Relaxed surfaces of Hf3GaSi2 (Cmcm)

Miller indices refer to the conventional cell with roughly a = 3.7 Å, b = 9.9 Å, c = 11.3 Å. A slab's termination, or an adsorbate's site, needn't be the most stable one. Unless it was free, the lattice is the bulk crystal's, which may come from another functional.

A (010) slab (6 Ga, 18 Hf and 12 Si atoms), relaxed in r2SCAN:
36
Lattice="3.7447 0 0 0 11.2374 0 0 0 28.3046" pbc="T T F"
Ga 0 2.809 7.438
Si 0 6.56 7.574
Si 0 10.296 7.574
Hf 1.872 8.428 8.086
Hf 1.872 0.843 8.16
Hf 1.872 4.776 8.16
Hf 0 2.809 10.217
Hf 0 6.519 10.289
Hf 0 10.337 10.289
Ga 1.872 8.428 10.841
Si 1.872 0.937 10.877
Si 1.872 4.682 10.877
Ga 1.872 2.809 12.484
Si 1.872 6.559 12.485
Si 1.872 10.297 12.485
Hf 0 0.899 13.104
Hf 0 4.72 13.104
Hf 0 8.428 13.097
Hf 1.872 2.809 15.207
Hf 1.872 6.517 15.201
Hf 1.872 10.339 15.201
Si 0 0.94 15.82
Si 0 4.679 15.82
Ga 0 8.428 15.821
Si 0 6.555 17.428
Si 0 10.301 17.428
Ga 0 2.809 17.464
Hf 1.872 0.9 18.016
Hf 1.872 4.718 18.016
Hf 1.872 8.428 18.088
Hf 0 6.461 20.145
Hf 0 10.395 20.145
Hf 0 2.809 20.219
Si 1.872 0.942 20.731
Si 1.872 4.677 20.731
Ga 1.872 8.428 20.867

A (113) slab (10 Ga, 30 Hf and 20 Si atoms), relaxed in r2SCAN:
60
Lattice="5.2982 0 0 -1.3282 15.3858 0 0 0 26.1145" pbc="T T F"
Ga 1.392 7.095 7.325
Si 0.112 1.996 7.408
Si 2.775 12.236 7.415
Hf 1.347 4.427 7.788
Hf 2.665 9.618 7.841
Hf 3.935 14.758 7.809
Ga 1.244 14.08 8.005
Si 3.935 3.817 8.146
Si -0.043 8.937 8.124
Hf 2.65 1.441 8.282
Hf 3.957 6.553 8.288
Hf -0.006 11.642 8.257
Ga 0.049 4.748 10.093
Si 1.355 9.887 10.103
Si 2.666 15.011 10.073
Hf 0.037 2.007 10.182
Hf 1.366 7.197 10.226
Hf 2.64 12.303 10.195
Hf 3.947 9.202 10.716
Hf -0.032 14.396 10.74
Hf 2.639 4.102 10.75
Si 2.574 1.398 10.945
Si 3.896 6.513 10.953
Ga -0.124 11.661 10.953
Ga 4.08 2.369 12.636
Si 0.082 7.509 12.62
Si 1.398 12.631 12.635
Hf 0.035 4.807 12.829
Hf 1.338 9.922 12.808
Hf 2.689 15.006 12.759
Hf 1.313 1.707 13.306
Hf 2.616 6.822 13.285
Hf 3.933 12.01 13.355
Si 2.57 4.121 13.495
Ga 3.87 9.261 13.478
Si -0.075 14.384 13.479
Si 4.054 5.116 15.161
Si 0.078 10.231 15.169
Ga 1.448 15.354 15.161
Hf 4.003 2.427 15.398
Hf 0.012 7.528 15.364
Hf 1.355 12.62 15.375
Hf 1.285 4.433 15.889
Hf 2.614 9.623 15.932
Hf 3.982 14.712 15.92
Si 1.297 1.742 16.011
Ga 2.603 6.881 16.021
Si 3.955 12.005 16.042
Hf 3.993 5.077 17.827
Hf 0.002 10.189 17.832
Hf 1.33 15.374 17.857
Si 2.694 2.692 17.99
Si 4.015 7.812 17.969
Ga 0.079 12.935 18.109
Hf -0.014 2.011 18.274
Hf 1.305 7.202 18.327
Hf 2.686 12.258 18.305
Si 2.539 9.633 18.707
Si 3.846 14.779 18.7
Ga 1.259 4.534 18.789

A (103) slab (16 Ga, 48 Hf and 32 Si atoms), relaxed in r2SCAN:
96
Lattice="9.9127 0 0 0 15.8897 0 0 0 24.3256" pbc="T T F"
Ga 4.203 4.664 7.345
Ga 0.754 12.609 7.345
Si 0.816 7.305 7.446
Si 4.14 15.25 7.446
Si 0.79 1.999 7.466
Si 4.167 9.944 7.466
Hf 3.45 1.922 7.713
Hf 1.491 4.574 7.72
Hf 3.465 7.264 7.681
Hf 1.507 9.867 7.713
Hf 3.466 12.519 7.72
Hf 1.492 15.209 7.681
Ga 9.018 5.88 8.479
Ga 5.851 13.825 8.479
Si 9.071 0.595 8.612
Si 5.794 3.257 8.582
Si 5.798 8.54 8.612
Si 9.075 11.202 8.582
Hf 6.347 0.626 8.86
Hf 8.525 3.217 8.91
Hf 6.324 5.897 8.93
Hf 8.522 8.571 8.86
Hf 6.344 11.162 8.91
Hf 8.545 13.842 8.93
Hf 1.451 2.023 10.169
Si 4.197 2.004 10.236
Hf 3.511 4.61 10.188
Si 0.753 4.664 10.239
Hf 1.413 7.282 10.177
Si 0.759 9.949 10.236
Hf 3.506 9.968 10.169
Hf 1.446 12.554 10.188
Si 4.203 12.609 10.239
Hf 3.543 15.227 10.177
Ga 4.161 7.311 10.26
Ga 0.795 15.256 10.26
Hf 8.484 0.674 11.442
Hf 6.418 3.341 11.39
Hf 8.454 5.935 11.446
Hf 6.385 8.619 11.442
Hf 8.451 11.286 11.39
Hf 6.415 13.879 11.446
Ga 5.784 0.653 11.499
Si 9.122 3.302 11.507
Si 5.75 5.961 11.527
Ga 9.085 8.598 11.499
Si 5.747 11.246 11.507
Si 9.119 13.906 11.527
Ga 0.827 1.992 12.827
Si 4.162 4.629 12.799
Si 0.791 7.288 12.818
Ga 4.129 9.937 12.827
Si 0.794 12.574 12.799
Si 4.166 15.233 12.818
Hf 3.528 1.971 12.884
Hf 1.458 4.655 12.88
Hf 3.494 7.249 12.936
Hf 1.428 9.916 12.884
Hf 3.498 12.6 12.88
Hf 1.462 15.193 12.936
Si 9.153 0.641 14.089
Ga 5.751 3.279 14.065
Hf 8.499 3.308 14.148
Si 9.159 5.926 14.087
Hf 6.402 5.98 14.138
Si 5.716 8.586 14.089
Ga 9.118 11.224 14.065
Hf 6.37 11.253 14.148
Si 5.71 13.871 14.087
Hf 8.467 13.925 14.138
Hf 6.407 0.622 14.156
Hf 8.462 8.567 14.156
Hf 3.589 4.693 15.395
Hf 1.387 7.373 15.416
Hf 1.368 12.638 15.395
Hf 3.569 15.318 15.416
Hf 1.391 2.019 15.465
Hf 3.565 9.964 15.465
Si 4.114 2.05 15.714
Si 4.119 7.333 15.744
Si 0.842 9.995 15.714
Si 0.837 15.278 15.744
Ga 0.895 4.71 15.847
Ga 4.062 12.655 15.847
Hf 8.406 0.723 16.613
Hf 6.448 3.326 16.645
Hf 8.422 6.016 16.605
Hf 6.463 8.668 16.613
Hf 8.421 11.27 16.645
Hf 6.447 13.961 16.605
Si 5.746 0.646 16.86
Si 9.096 3.285 16.88
Si 9.123 8.591 16.86
Si 5.773 11.229 16.88
Ga 5.71 5.926 16.98
Ga 9.159 13.87 16.98

A (001) slab (2 Ga, 6 Hf and 4 Si atoms), relaxed in r2SCAN with the first 4 atoms held:
12
Lattice="3.7447 0 0 1.8723 4.9563 0 0 0 24.368" pbc="T T F"
Si 1.872 0.782 11.249
Hf 1.872 3.503 11.206
Hf 3.745 1.423 13.119
Ga 3.745 4.134 13.119
Ga 1.872 0.674 7.284
Hf 1.872 3.497 7.655
Hf 3.745 1.448 9.362
Si 3.745 4.205 9.367
Si 1.872 0.781 14.967
Hf 1.872 3.516 15.087
Hf 3.745 1.441 16.688
Si 3.745 4.351 16.955
